Relaxed surfaces of Er3Zn4Si4 (C2/m)

Miller indices refer to the conventional cell with roughly a = 7.1 Å, b = 4.1 Å, c = 14.0 Å, beta = 93.5°. A slab's termination, or an adsorbate's site, needn't be the most stable one. Unless it was free, the lattice is the bulk crystal's, which may come from another functional.

A (001) slab (3 Er, 4 Si and 4 Zn atoms), relaxed in r2SCAN:
11
Lattice="4.1032 0 0 -2.0516 3.5693 0 0 0 27.329" pbc="T T F"
Zn 0 2.379 7.894
Si 2.052 1.188 8.169
Er 2.052 3.566 9.735
Zn 2.052 1.188 11.705
Si 0 2.38 11.777
Er 0 0 13.665
Si 2.052 1.189 15.552
Zn 0 2.382 15.624
Er 0 0.004 17.594
Si 0 2.381 19.16
Zn 2.052 1.19 19.435

A (11-2) slab (24 Er, 32 Si and 32 Zn atoms), relaxed in r2SCAN with the first 34 atoms held:
88
Lattice="4.1169 0 0 -1.4246 30.9975 0 0 0 28.1159" pbc="T T F"
Si 2.075 4.265 12.168
Si 3.376 11.512 12.153
Si 1.363 19.764 12.168
Si 2.663 27.01 12.153
Er 0.019 6.615 12.357
Er -0.693 22.114 12.357
Er 1.368 13.49 12.55
Er 0.656 28.989 12.55
Si 0.025 0.341 12.739
Si -0.688 15.84 12.739
Si 2.129 8.593 12.754
Si 1.416 24.092 12.754
Zn 0.074 9.538 13.616
Zn -0.638 25.037 13.616
Zn 2.084 0.752 13.855
Zn 1.372 16.251 13.855
Er 0.027 3.071 14.058
Er -0.685 18.57 14.058
Zn 2.087 5.39 14.261
Zn 1.375 20.888 14.261
Zn 3.386 12.102 14.5
Zn 2.673 27.601 14.5
Si 0.03 5.801 15.377
Si 1.331 13.047 15.362
Si -0.682 21.299 15.377
Si 0.619 28.546 15.362
Er 2.091 8.151 15.566
Er 1.379 23.649 15.566
Er -0.677 15.025 15.759
Er -1.389 30.524 15.759
Si 2.097 1.877 15.948
Si 1.385 17.375 15.948
Si 0.084 10.129 15.963
Si -0.628 25.628 15.963
Zn 2.086 2.048 7.763
Er 0.035 0.108 7.857
Zn 1.363 16.602 8.428
Zn 3.58 9.092 8.682
Si 1.499 10.22 8.794
Zn 2.942 24.42 8.814
Si 0.84 25.574 8.827
Si 0.023 2.774 8.897
Si -0.697 17.942 8.998
Er 1.33 20.15 9.065
Er 2.036 4.991 9.238
Er 3.522 12.121 9.35
Si 1.397 14.319 9.373
Er 2.842 27.467 9.394
Si 0.683 29.751 9.427
Si -0.031 6.849 9.474
Si -0.743 22.058 9.451
Zn 1.982 7.956 10.347
Zn 1.249 23.264 10.298
Zn -0.67 14.877 10.502
Zn -1.386 30.187 10.659
Er 2.083 1.537 10.873
Zn -0.703 19.373 10.99
Zn 0.01 3.782 11.076
Er 1.372 17.101 11.114
Zn 1.328 10.575 11.221
Zn 0.619 26.036 11.25
Zn 2.131 11.066 16.895
Zn 1.416 26.602 16.866
Er 2.088 4.54 17.002
Zn -0.668 17.858 17.04
Zn 0.046 2.268 17.126
Er 1.377 20.103 17.243
Zn -0.696 22.451 17.456
Zn 0.012 6.763 17.614
Zn 1.477 13.684 17.769
Zn 0.786 29.374 17.818
Si -0.626 14.792 18.642
Si 2.063 7.321 18.743
Si 1.352 22.887 18.689
Er -0.807 25.171 18.722
Si -1.339 30.58 18.665
Er -0.063 9.52 18.766
Er 1.423 16.65 18.877
Er 2.13 1.49 19.051
Si 0.039 3.699 19.118
Si -0.68 18.867 19.218
Si 1.961 11.421 19.322
Si 1.195 27.065 19.289
Zn -0.907 28.218 19.302
Zn -0.121 12.549 19.434
Zn 2.097 5.038 19.688
Er -0.693 21.533 20.259
Zn 1.374 19.593 20.353

A (11-3) slab (12 Er, 16 Si and 16 Zn atoms), relaxed in r2SCAN:
44
Lattice="4.1169 0 0 1.3599 17.3338 0 0 0 26.3635" pbc="T T F"
Si 3.604 12.362 8.106
Zn 1.57 11.233 8.201
Si 3.519 16.495 8.184
Er 1.508 14.346 8.313
Zn 4.155 4.054 8.725
Er 2.111 2.047 8.986
Zn 1.444 17.128 9.161
Si 2.025 9.128 9.337
Er 4.095 7.244 9.462
Si 2.093 5 9.599
Zn 4.035 10.39 9.983
Zn 3.437 13.194 10.411
Si 4.182 1.283 11.053
Si 1.376 14.251 11.19
Er 3.492 16.281 11.255
Zn 2.066 6.469 11.5
Er 4.16 4.21 11.788
Zn 2.12 1.857 12.076
Er 2.048 9.475 12.2
Si 4.171 11.489 12.232
Si 4.127 7.112 12.509
Zn 2.117 12.573 12.95
Zn 1.37 15.276 13.413
Si 2.117 3.403 13.854
Si 3.433 16.36 14.131
Er 4.196 1.04 14.164
Zn 4.123 8.658 14.288
Er 2.084 6.305 14.575
Zn 4.178 4.046 14.863
Er 4.112 11.568 15.108
Si 2.111 13.597 15.173
Si 2.062 9.232 15.31
Zn 4.167 14.655 15.953
Zn 2.209 0.125 16.38
Si 4.151 5.515 16.765
Er 2.149 3.271 16.901
Si 4.219 1.387 17.026
Zn 2.043 10.721 17.202
Er 4.133 8.468 17.378
Zn 2.088 6.461 17.639
Er 1.978 13.503 18.051
Si 4.085 11.354 18.179
Zn 1.917 16.616 18.163
Si 4 15.487 18.258

A (112) slab (12 Er, 16 Si and 16 Zn atoms), relaxed in r2SCAN:
44
Lattice="4.1169 0 0 -0.7671 15.8843 0 0 0 27.2656" pbc="T T F"
Zn 2.043 4.66 7.535
Er -0.027 6.685 7.687
Zn 3.074 10.194 8.352
Si 1.074 11.559 8.432
Si -0.015 3.841 8.545
Zn 1.181 14.119 8.798
Er 1.996 1.461 8.925
Si 3.255 15.346 9.051
Si 2.084 7.94 9.195
Er 3.238 12.491 10.337
Zn 1.258 10.119 10.47
Er 2.058 5.189 10.582
Zn 0.006 7.709 10.608
Zn -0.017 2.907 10.759
Si 2.044 2.204 11.769
Si 3.334 9.932 11.751
Er 3.35 15.8 11.985
Si 1.284 13.67 12.288
Si 0.022 6.045 12.415
Zn 3.352 12.947 13.305
Zn 3.343 8.3 13.55
Er 1.312 10.739 13.562
Er -0.007 3.456 13.704
Zn 2.079 5.895 13.716
Zn 2.07 1.249 13.96
Si 1.283 8.151 14.851
Si 0.021 0.526 14.977
Er 1.305 14.28 15.28
Si 2.088 4.264 15.515
Si 3.378 11.992 15.497
Zn 1.322 11.288 16.507
Zn 1.299 6.486 16.657
Er 3.364 9.007 16.684
Zn 0.047 4.077 16.796
Er 2.183 1.705 16.929
Si 3.338 6.256 18.071
Si 1.4 14.734 18.215
Er 3.426 12.735 18.34
Zn 0.124 0.076 18.468
Si 1.32 10.355 18.72
Si 0.231 2.636 18.834
Zn 2.347 4.002 18.914
Er 1.332 7.51 19.579
Zn 3.379 9.536 19.73

A (101) slab (24 Er, 32 Si and 32 Zn atoms), relaxed in r2SCAN with the first 38 atoms held:
88
Lattice="4.1032 0 0 0 32.2074 0 0 0 27.675" pbc="T T F"
Zn 2.052 11.485 11.7
Zn 2.052 27.589 11.7
Si 2.052 4.6 11.871
Er 0 6.961 11.895
Si 2.052 20.703 11.871
Er 0 23.064 11.895
Si 2.052 8.925 12.081
Si 2.052 25.028 12.081
Si 0 12.493 12.495
Si 0 28.597 12.495
Si 0 0.715 12.705
Er 2.052 14.457 12.682
Si 0 16.818 12.705
Er 2.052 30.561 12.682
Zn 0 9.933 12.876
Zn 0 26.036 12.876
Zn 2.052 1.211 13.796
Er 0 3.543 13.838
Zn 2.052 17.314 13.796
Er 0 19.646 13.838
Zn 2.052 5.875 13.879
Zn 2.052 21.978 13.879
Zn 0 13.257 14.799
Zn 0 29.36 14.799
Si 0 6.371 14.97
Er 2.052 8.732 14.993
Si 0 22.475 14.97
Er 2.052 24.836 14.993
Si 0 10.696 15.18
Si 0 26.8 15.18
Si 2.052 14.264 15.594
Si 2.052 30.368 15.594
Er 0 0.125 15.78
Si 2.052 2.486 15.804
Er 0 16.229 15.78
Si 2.052 18.59 15.804
Zn 2.052 11.704 15.975
Zn 2.052 27.808 15.975
Zn 2.052 2.115 7.633
Er 0 0.17 7.871
Zn 2.052 17.34 8.334
Si 0 2.934 8.689
Si 0 18.755 8.783
Er 2.052 21.025 8.787
Er 2.052 5.195 8.911
Si 0 7.102 8.9
Si 0 22.982 8.921
Zn 0 9.651 9.058
Zn 0 25.601 9.127
Si 2.052 10.863 9.25
Si 2.052 26.831 9.271
Si 2.052 15.079 9.456
Si 2.052 31.074 9.511
Er 0 12.817 9.579
Er 0 28.768 9.644
Zn 2.052 8.17 9.717
Zn 2.052 24.094 9.72
Zn 0 15.59 10.62
Zn 0 20.207 10.727
Zn 0 31.632 10.708
Er 2.052 1.783 10.753
Zn 0 4.053 10.806
Er 2.052 17.951 10.975
Er 2.052 5.238 16.7
Zn 0 2.982 16.948
Zn 0 19.136 16.869
Er 2.052 21.406 16.922
Zn 0 23.764 16.968
Zn 0 7.599 17.055
Zn 2.052 15.02 17.958
Er 0 26.628 18.031
Zn 2.052 31.302 17.955
Er 0 10.372 18.096
Si 2.052 8.11 18.219
Si 2.052 24.322 18.164
Si 2.052 12.326 18.425
Si 2.052 28.565 18.404
Zn 0 29.795 18.548
Zn 0 13.538 18.617
Si 0 0.207 18.754
Si 0 16.087 18.775
Er 2.052 17.994 18.764
Er 2.052 2.164 18.888
Si 0 4.435 18.892
Si 0 20.255 18.986
Zn 2.052 5.849 19.341
Er 0 23.019 19.804
Zn 2.052 21.074 20.042

A (113) slab (12 Er, 16 Si and 16 Zn atoms), relaxed in r2SCAN:
44
Lattice="4.1169 0 0 1.2776 17.8497 0 0 0 25.9985" pbc="T T F"
Si 2.168 12.847 7.97
Zn 4.189 7.783 8.418
Zn 1.196 15.041 8.502
Si 2.058 2.487 8.748
Er 2.152 9.851 8.691
Zn 4.237 12.076 8.86
Er 4.141 4.499 9.051
Er 3.312 17.152 9.116
Si 2.121 6.77 9.209
Zn 4.115 1.564 9.445
Si 3.233 14.304 9.683
Si 4.239 10.341 10.635
Zn 2.099 5.326 11.173
Si 5.369 17.846 11.261
Er 4.186 7.52 11.42
Zn 3.201 12.548 11.402
Er 2.061 2.242 11.704
Er 1.207 14.793 11.719
Zn 2.176 9.806 11.772
Si 4.152 4.521 12.063
Zn 3.307 17.05 12.129
Si 1.14 12.024 12.562
Si 2.182 8.037 13.437
Zn 4.132 3.011 13.87
Si 3.287 15.54 13.936
Zn 1.146 10.255 14.226
Er 2.115 5.268 14.279
Er 5.378 17.82 14.294
Zn 4.238 7.513 14.596
Er 3.254 12.541 14.579
Si 2.07 2.215 14.738
Zn 1.223 14.736 14.826
Si 3.2 9.721 15.364
Si 4.206 5.758 16.316
Zn 2.047 0.647 16.553
Si 1.201 13.292 16.789
Er 4.127 2.91 16.882
Er 3.298 15.562 16.947
Zn 3.203 7.986 17.139
Er 1.17 10.21 17.308
Si 1.265 17.574 17.251
Zn 2.126 5.021 17.496
Zn 3.25 12.279 17.581
Si 1.154 7.214 18.029

A (203) slab (12 Er, 16 Si and 16 Zn atoms), relaxed in r2SCAN with the first 22 atoms held:
44
Lattice="4.1032 0 0 -2.0516 18.1416 0 0 0 24.9561" pbc="T T F"
Zn 2.052 7.461 10.391
Si 0 12.887 10.47
Zn 0 0.03 10.745
Er 2.052 10.557 10.85
Si 0 8.59 11.002
Er 0 15.867 11.103
Si 2.052 5.003 11.203
Er 0 3.036 11.355
Zn 2.052 13.562 11.46
Si 2.052 0.705 11.736
Zn 0 6.132 11.815
Zn 0 9.735 13.141
Si 2.052 15.162 13.22
Zn 2.052 2.305 13.496
Er 0 12.831 13.601
Si 2.052 10.864 13.753
Er 0 0 13.853
Si 0 7.277 13.954
Er 2.052 5.31 14.106
Zn 0 15.837 14.211
Si 0 2.98 14.486
Zn 2.052 8.406 14.565
Si 2.051 10.544 7.789
Zn 0 5.163 8.109
Si 2.052 6.382 8.118
Er 0 8.392 8.086
Zn 0 15.598 8.065
Si 0 2.618 8.396
Er 2.051 13.563 8.39
Er 2.051 0.732 8.686
Zn 0 11.267 8.701
Si 2.051 16.605 8.897
Zn 2.051 3.817 9.006
Zn 2.052 12.05 15.95
Si 0 17.404 16.059
Zn 0 4.601 16.256
Er 2.052 15.135 16.27
Er 2.052 2.304 16.566
Si 0 13.249 16.56
Si 2.052 9.485 16.838
Zn 0 10.704 16.847
Zn 0 0.269 16.891
Er 0 7.475 16.87
Si 2.052 5.323 17.167

A (11-2) slab (12 Er, 16 Si and 16 Zn atoms), relaxed in r2SCAN with the first 17 atoms held:
44
Lattice="4.1169 0 0 -0.7123 15.4988 0 0 0 27.9127" pbc="T T F"
Si 2.075 4.265 12.168
Si 3.376 11.512 12.153
Er 0.019 6.615 12.357
Er 1.368 13.49 12.55
Si 0.025 0.341 12.739
Si 2.129 8.593 12.754
Zn 0.074 9.538 13.616
Zn 2.084 0.752 13.855
Er 0.027 3.071 14.058
Zn 2.087 5.39 14.261
Zn 3.386 12.102 14.5
Si 0.03 5.801 15.377
Si 1.331 13.047 15.362
Er 2.091 8.151 15.566
Er -0.677 15.025 15.759
Si 2.097 1.877 15.948
Si 0.084 10.129 15.963
Er 0.03 0.119 7.848
Zn 2.083 2.056 7.76
Zn 3.554 9.046 8.654
Si 1.474 10.169 8.796
Si 0.022 2.776 8.895
Er 2.042 4.986 9.235
Er 3.509 12.016 9.395
Si 1.384 14.29 9.425
Si -0.021 6.835 9.481
Zn 1.992 7.935 10.36
Zn 3.435 14.714 10.657
Er 2.081 1.548 10.874
Zn 0.011 3.793 11.071
Zn 1.327 10.551 11.239
Zn 2.128 11.084 16.886
Er 2.086 4.549 17.006
Zn 0.047 2.263 17.132
Zn 0.001 6.812 17.601
Zn 1.505 13.855 17.836
Si 2.047 7.36 18.742
Si -0.619 15.074 18.669
Er -0.102 9.58 18.767
Er 2.133 1.486 19.053
Si 0.038 3.709 19.117
Si 1.882 11.525 19.295
Zn -0.222 12.679 19.272
Zn 2.096 5.067 19.686

A (31-1) slab (15 Er, 20 Si and 20 Zn atoms), relaxed in r2SCAN:
55
Lattice="7.1148 0 0 3.1373 14.0429 0 0 0 24.5362" pbc="T T F"
Si 4.953 5.907 7.554
Zn 4.686 1.629 7.765
Er 7.003 3.729 7.837
Si 2.26 1.699 7.9
Zn 2.792 6.77 8.073
Zn 5.563 12.266 8.099
Si 8.009 12.189 8.281
Er 3.132 14.011 8.302
Si 5.41 8.16 8.476
Er 3.086 10.12 8.599
Zn 7.859 7.952 8.755
Er 3.61 4.018 9.552
Si 8.33 5.484 9.574
Zn 5.963 6.062 9.781
Si 5.899 2.074 10.014
Zn 1.217 2.251 9.998
Er 3.555 0.165 10.28
Er 6.644 10.235 10.263
Zn 9.035 12.162 10.431
Si 4.35 12.281 10.371
Zn 4.363 8.154 10.826
Si 1.966 8.785 10.789
Zn 2.359 6.311 11.606
Si 4.691 5.659 11.804
Er 7.125 4.236 11.886
Si 2.367 2.205 12.074
Zn 4.707 2.641 12.065
Er 7.131 0.387 12.268
Zn 5.577 12.177 12.471
Si 7.917 12.612 12.462
Er 3.158 10.581 12.65
Si 5.593 9.159 12.732
Zn 7.925 8.506 12.931
Si 8.318 6.032 13.747
Zn 5.921 6.664 13.71
Zn 1.249 2.655 14.106
Si 5.934 2.536 14.165
Er 3.591 0.61 14.256
Er 3.64 4.582 14.273
Zn 9.067 12.566 14.538
Si 4.384 12.743 14.522
Zn 4.321 8.755 14.755
Si 9.069 9.333 14.962
Er 6.673 10.799 14.984
Zn 2.425 6.866 15.781
Er 7.198 4.697 15.937
Si 4.874 6.657 16.06
Er 7.151 0.806 16.234
Si 2.275 2.628 16.255
Zn 4.721 2.551 16.437
Zn 7.492 8.047 16.463
Si 8.024 13.118 16.636
Er 3.281 11.088 16.7
Zn 5.598 13.188 16.772
Si 5.331 8.91 16.982

A (010) slab (15 Er, 20 Si and 20 Zn atoms), relaxed in r2SCAN:
55
Lattice="7.1386 0 0 -0.8532 13.9807 0 0 0 23.4864" pbc="T T F"
Si 2.29 5.152 7.429
Si 3.995 8.828 7.429
Zn 2.442 2.344 7.478
Zn 3.843 11.637 7.478
Si 4.859 1.837 7.572
Si 1.427 12.143 7.572
Er 0 0 7.74
Er -0.146 3.826 7.762
Er 6.431 10.155 7.762
Zn 4.328 6.347 7.887
Zn 1.957 7.634 7.887
Er 3.569 0 9.486
Zn 1.262 5.84 9.634
Zn 5.023 8.141 9.634
Si 1.182 1.902 9.653
Zn 5.916 1.948 9.713
Er 3.638 3.903 9.699
Si 5.974 5.686 9.652
Si 0.311 8.295 9.652
Er 2.648 10.077 9.699
Zn 0.369 12.033 9.713
Si 5.104 12.079 9.653
Er 0 0 11.743
Si 4.719 1.849 11.743
Zn 2.345 2.027 11.743
Er -0.081 3.906 11.743
Si 2.388 5.449 11.743
Zn 4.754 6.079 11.743
Zn 1.531 7.902 11.743
Si 3.897 8.531 11.743
Er 6.367 10.075 11.743
Zn 3.94 11.954 11.743
Si 1.566 12.132 11.743
Si 1.182 1.902 13.833
Zn 5.916 1.948 13.773
Er 3.638 3.903 13.788
Si 5.974 5.686 13.834
Si 0.311 8.295 13.834
Er 2.648 10.077 13.788
Zn 0.369 12.033 13.773
Si 5.104 12.079 13.833
Zn 1.262 5.84 13.852
Zn 5.023 8.141 13.852
Er 3.569 0 14
Zn 4.328 6.347 15.599
Zn 1.957 7.634 15.599
Er 0 0 15.746
Er -0.146 3.826 15.724
Er 6.431 10.155 15.724
Si 4.859 1.837 15.914
Si 1.427 12.143 15.914
Zn 2.442 2.344 16.008
Zn 3.843 11.637 16.008
Si 2.29 5.152 16.058
Si 3.995 8.828 16.058

A (310) slab (15 Er, 20 Si and 20 Zn atoms), relaxed in r2SCAN:
55
Lattice="7.1148 0 0 -0.428 14.0002 0 0 0 24.2117" pbc="T T F"
Si 1.932 8.638 7.574
Zn 2.009 12.264 7.649
Zn 4.496 2.681 7.918
Zn 4.224 7.868 7.935
Er 6.789 10.357 7.939
Si 4.466 12.262 7.852
Si 2.177 1.955 7.987
Si 4.633 5.347 8.031
Er 7.093 0.116 8.062
Er -0.008 3.999 8.266
Zn 2.371 6.31 8.448
Er 3.193 10.193 9.749
Zn 0.872 8.125 9.754
Si 5.61 8.593 9.781
Er 3.559 0.112 9.875
Si 5.849 1.974 10.011
Zn 5.503 12.13 9.978
Si 0.813 12.176 9.983
Zn 1.139 2.02 10.135
Zn 5.73 6.042 10.206
Er 3.384 3.973 10.265
Si 1.022 5.587 10.324
Zn 4.385 7.962 11.812
Si 2.019 8.579 11.864
Er 6.765 10.145 11.936
Si 4.351 12.176 12.043
Er 0 0 12.106
Zn 1.984 12.007 12.055
Si 2.336 1.824 12.169
Zn 4.703 1.993 12.156
Er -0.078 3.855 12.276
Si 4.668 5.421 12.348
Zn 2.302 6.038 12.4
Si 5.664 8.414 13.888
Er 3.302 10.027 13.947
Zn 0.957 7.958 14.006
Zn 5.548 11.98 14.077
Si 5.873 1.824 14.229
Zn 1.184 1.87 14.233
Si 0.838 12.026 14.2
Er 3.128 13.889 14.337
Si 1.077 5.407 14.431
Er 3.493 3.807 14.463
Zn 5.815 5.876 14.457
Zn 4.316 7.69 15.764
Er 6.695 10.001 15.946
Si 2.054 8.653 16.18
Si 4.51 12.045 16.224
Er -0.406 13.884 16.15
Er -0.102 3.643 16.272
Zn 2.463 6.133 16.276
Zn 2.191 11.32 16.294
Si 2.221 1.739 16.36
Zn 4.678 1.736 16.563
Si 4.755 5.362 16.638

A (110) slab (18 Er, 24 Si and 24 Zn atoms), relaxed in r2SCAN:
66
Lattice="8.2338 0 0 -0.7397 13.9872 0 0 0 25.9473" pbc="T T F"
Er -0.714 13.773 7.681
Er -0.112 3.545 7.968
Er 4.009 3.593 7.957
Zn 6.053 1.295 8.609
Zn 2.138 1.321 8.651
Si 1.927 5.319 8.705
Si 6.05 5.322 8.709
Si 5.479 12.406 8.746
Si 1.419 12.469 8.714
Zn 1.5 7.675 9.182
Zn 5.626 7.679 9.177
Zn 3.446 11.599 9.655
Si 3.525 8.726 9.76
Si 7.646 8.737 9.77
Zn 7.593 11.646 9.759
Si -0.02 1.707 10.044
Zn -0.143 5.832 10.041
Zn 3.969 5.839 10.044
Si 4.102 1.75 10.054
Er 1.996 3.735 11.177
Er 6.106 3.743 11.179
Er 1.45 10.02 11.183
Er 5.549 10.031 11.168
Er 1.333 13.812 11.239
Er 5.458 13.812 11.231
Zn 3.45 7.905 12.168
Zn 7.562 7.906 12.17
Si 3.444 11.971 12.316
Si 7.564 11.964 12.326
Zn -0.026 1.863 12.395
Zn 4.086 1.879 12.398
Si -0.035 5.368 12.475
Si 4.077 5.389 12.477
Si 1.4 8.273 13.47
Si 5.512 8.295 13.472
Zn 1.391 11.784 13.549
Si 2.033 1.691 13.632
Si 6.147 1.698 13.621
Zn 5.503 11.8 13.552
Zn 2.027 5.758 13.779
Zn 6.149 5.757 13.777
Er -0.72 13.837 14.717
Er 3.404 13.838 14.708
Er -0.072 3.631 14.779
Er 4.027 3.643 14.765
Er 3.481 9.928 14.77
Er 7.605 9.919 14.768
Zn 1.508 7.824 15.904
Zn 5.62 7.831 15.907
Si 1.375 11.913 15.893
Si 5.496 11.956 15.903
Zn 6.117 2.017 16.188
Si 1.952 4.937 16.187
Si 6.064 4.926 16.177
Zn 2.031 2.063 16.292
Zn -0.149 5.983 16.77
Zn 3.977 5.988 16.765
Si 4.058 1.194 17.233
Si -0.002 1.257 17.201
Si 3.55 8.344 17.243
Si 7.661 8.341 17.238
Zn 3.338 12.342 17.296
Zn -0.576 12.368 17.338
Er 1.468 10.069 17.99
Er 5.588 10.118 17.98
Er 5.451 13.877 18.266
